Relaxed surfaces of AlMgF5 (C2/c)

Miller indices refer to the conventional cell with roughly a = 7.1 Å, b = 7.3 Å, c = 7.1 Å, beta = 120.0°. A slab's termination, or an adsorbate's site, needn't be the most stable one. Unless it was free, the lattice is the bulk crystal's, which may come from another functional.

A (10-2) slab with CO added as an adsorbate (10 Al, 1 C, 50 F, 10 Mg and 1 O atoms), relaxed in r2SCAN with the first 42 atoms held:
72
Lattice="7.2966 0 0 0 12.2701 0 0 0 21.7098" pbc="T T F"
F 1.749 6.127 5.642
F 5.548 12.262 5.642
F 5.538 6.019 5.815
F 1.758 12.154 5.815
F 3.542 3.771 6.083
F 3.755 9.906 6.083
F 0.073 1.695 6.207
F 0.074 4.357 6.218
Al 0.018 6.093 6.163
F 7.224 7.83 6.207
F 7.222 10.492 6.218
Al 7.278 12.228 6.163
Mg 3.606 5.765 6.305
Mg 3.69 11.9 6.305
F 3.721 1.293 7.545
F 3.575 7.428 7.545
F 5.423 3.164 7.674
F 1.874 9.299 7.674
Mg 0.02 3.035 7.766
Al 3.668 3.116 7.764
Mg 7.277 9.17 7.766
Al 3.628 9.251 7.764
F 0.276 6.121 7.876
F 7.02 12.256 7.876
F 1.92 3.013 7.963
F 5.377 9.148 7.963
F 3.565 4.97 8.097
F 3.732 11.105 8.097
F 1.765 0.079 9.402
F 5.532 6.214 9.402
Al 0 0.003 9.605
Mg 3.648 0.003 9.605
F 7.2 1.828 9.612
F 3.894 3.071 9.605
F 7.2 4.313 9.598
Al 0 6.138 9.605
Mg 3.648 6.138 9.605
F 0.097 7.963 9.612
F 3.403 9.206 9.605
F 0.097 10.448 9.598
F 1.765 6.063 9.808
F 5.532 12.198 9.808
F 3.564 1.182 11.108
F 3.745 7.342 11.075
F 0.275 0.014 11.335
F 1.915 3.131 11.255
F 5.375 9.3 11.252
Al 3.666 3.037 11.429
Mg 0.014 3.126 11.445
F 7.048 6.147 11.352
Al 3.626 9.181 11.436
Mg 7.273 9.23 11.446
F 5.419 2.983 11.541
F 1.87 9.13 11.537
F 3.721 4.864 11.571
F 3.565 11.003 11.654
Mg 3.676 6.52 12.818
Mg 3.602 0.393 12.895
Al 0.015 0.051 13.044
F 0.067 1.785 12.995
F 0.057 4.432 13.031
F 7.198 7.921 13.005
F 7.226 10.585 13.023
F 3.54 2.39 13.12
Al 7.265 6.175 13.101
F 3.748 8.516 13.111
F 1.804 6.25 13.26
F 5.532 0.125 13.399
F 5.459 6.127 13.468
F 1.748 0.025 13.573
C 0.072 6.263 15.317
O 0.112 6.35 16.433

A (10-2) slab with CO added as an adsorbate (10 Al, 1 C, 50 F, 10 Mg and 1 O atoms), relaxed in r2SCAN with the first 42 atoms held:
72
Lattice="7.2966 0 0 0 12.2701 0 0 0 21.7098" pbc="T T F"
F 1.749 6.127 5.642
F 5.548 12.262 5.642
F 5.538 6.019 5.815
F 1.758 12.154 5.815
F 3.542 3.771 6.083
F 3.755 9.906 6.083
F 0.073 1.695 6.207
F 0.074 4.357 6.218
Al 0.018 6.093 6.163
F 7.224 7.83 6.207
F 7.222 10.492 6.218
Al 7.278 12.228 6.163
Mg 3.606 5.765 6.305
Mg 3.69 11.9 6.305
F 3.721 1.293 7.545
F 3.575 7.428 7.545
F 5.423 3.164 7.674
F 1.874 9.299 7.674
Mg 0.02 3.035 7.766
Al 3.668 3.116 7.764
Mg 7.277 9.17 7.766
Al 3.628 9.251 7.764
F 0.276 6.121 7.876
F 7.02 12.256 7.876
F 1.92 3.013 7.963
F 5.377 9.148 7.963
F 3.565 4.97 8.097
F 3.732 11.105 8.097
F 1.765 0.079 9.402
F 5.532 6.214 9.402
Al 0 0.003 9.605
Mg 3.648 0.003 9.605
F 7.2 1.828 9.612
F 3.894 3.071 9.605
F 7.2 4.313 9.598
Al 0 6.138 9.605
Mg 3.648 6.138 9.605
F 0.097 7.963 9.612
F 3.403 9.206 9.605
F 0.097 10.448 9.598
F 1.765 6.063 9.808
F 5.532 12.198 9.808
F 3.569 1.169 11.116
F 3.728 7.287 11.14
F 5.373 9.264 11.239
F 0.276 0.032 11.334
F 1.924 3.121 11.252
F 6.999 6.14 11.323
Al 3.673 3.023 11.441
Mg 0.024 3.121 11.446
Mg 7.278 9.26 11.423
F 5.428 2.969 11.54
F 1.877 9.122 11.536
Al 3.631 9.14 11.459
F 3.729 4.835 11.668
F 3.582 10.975 11.683
Mg 3.61 0.363 12.901
F 7.205 7.954 12.935
Al 0.021 0.06 13.047
F 0.079 1.797 12.999
F 0.097 4.467 12.997
Al 7.286 6.217 13.022
Mg 3.7 6.47 12.973
F 7.224 10.597 13.004
F 3.547 2.372 13.131
F 3.762 8.492 13.142
F 5.542 0.138 13.404
F 1.726 6.326 13.372
F 1.751 0.027 13.574
F 5.606 6.185 13.596
C 3.588 4.852 14.831
O 3.585 4.145 15.702

A (10-2) slab (10 Al, 50 F and 10 Mg atoms), relaxed in r2SCAN with the first 42 atoms held:
70
Lattice="7.2966 0 0 0 12.2701 0 0 0 21.7098" pbc="T T F"
F 1.749 6.127 5.642
F 5.548 12.262 5.642
F 5.538 6.019 5.815
F 1.758 12.154 5.815
F 3.542 3.771 6.083
F 3.755 9.906 6.083
F 0.073 1.695 6.207
F 0.074 4.357 6.218
Al 0.018 6.093 6.163
F 7.224 7.83 6.207
F 7.222 10.492 6.218
Al 7.278 12.228 6.163
Mg 3.606 5.765 6.305
Mg 3.69 11.9 6.305
F 3.721 1.293 7.545
F 3.575 7.428 7.545
F 5.423 3.164 7.674
F 1.874 9.299 7.674
Mg 0.02 3.035 7.766
Al 3.668 3.116 7.764
Mg 7.277 9.17 7.766
Al 3.628 9.251 7.764
F 0.276 6.121 7.876
F 7.02 12.256 7.876
F 1.92 3.013 7.963
F 5.377 9.148 7.963
F 3.565 4.97 8.097
F 3.732 11.105 8.097
F 1.765 0.079 9.402
F 5.532 6.214 9.402
Al 0 0.003 9.605
Mg 3.648 0.003 9.605
F 7.2 1.828 9.612
F 3.894 3.071 9.605
F 7.2 4.313 9.598
Al 0 6.138 9.605
Mg 3.648 6.138 9.605
F 0.097 7.963 9.612
F 3.403 9.206 9.605
F 0.097 10.448 9.598
F 1.765 6.063 9.808
F 5.532 12.198 9.808
F 3.566 1.17 11.112
F 3.731 7.304 11.113
F 1.921 3.126 11.248
F 5.376 9.26 11.248
F 0.277 0.02 11.333
F 7.02 6.156 11.333
Al 3.669 3.023 11.448
Mg 0.02 3.106 11.443
Al 3.628 9.158 11.448
Mg 7.277 9.24 11.443
F 5.423 2.977 11.535
F 1.874 9.112 11.535
F 3.72 4.846 11.667
F 3.577 10.981 11.667
Mg 3.605 0.371 12.905
Mg 3.692 6.506 12.905
Al 0.016 0.048 13.046
F 0.072 1.784 12.992
F 0.074 4.447 13.002
Al 7.28 6.183 13.046
F 7.224 7.919 12.993
F 7.223 10.582 13.003
F 3.543 2.366 13.127
F 3.754 8.501 13.127
F 5.537 0.122 13.395
F 1.759 6.257 13.395
F 1.747 0.014 13.568
F 5.549 6.149 13.567
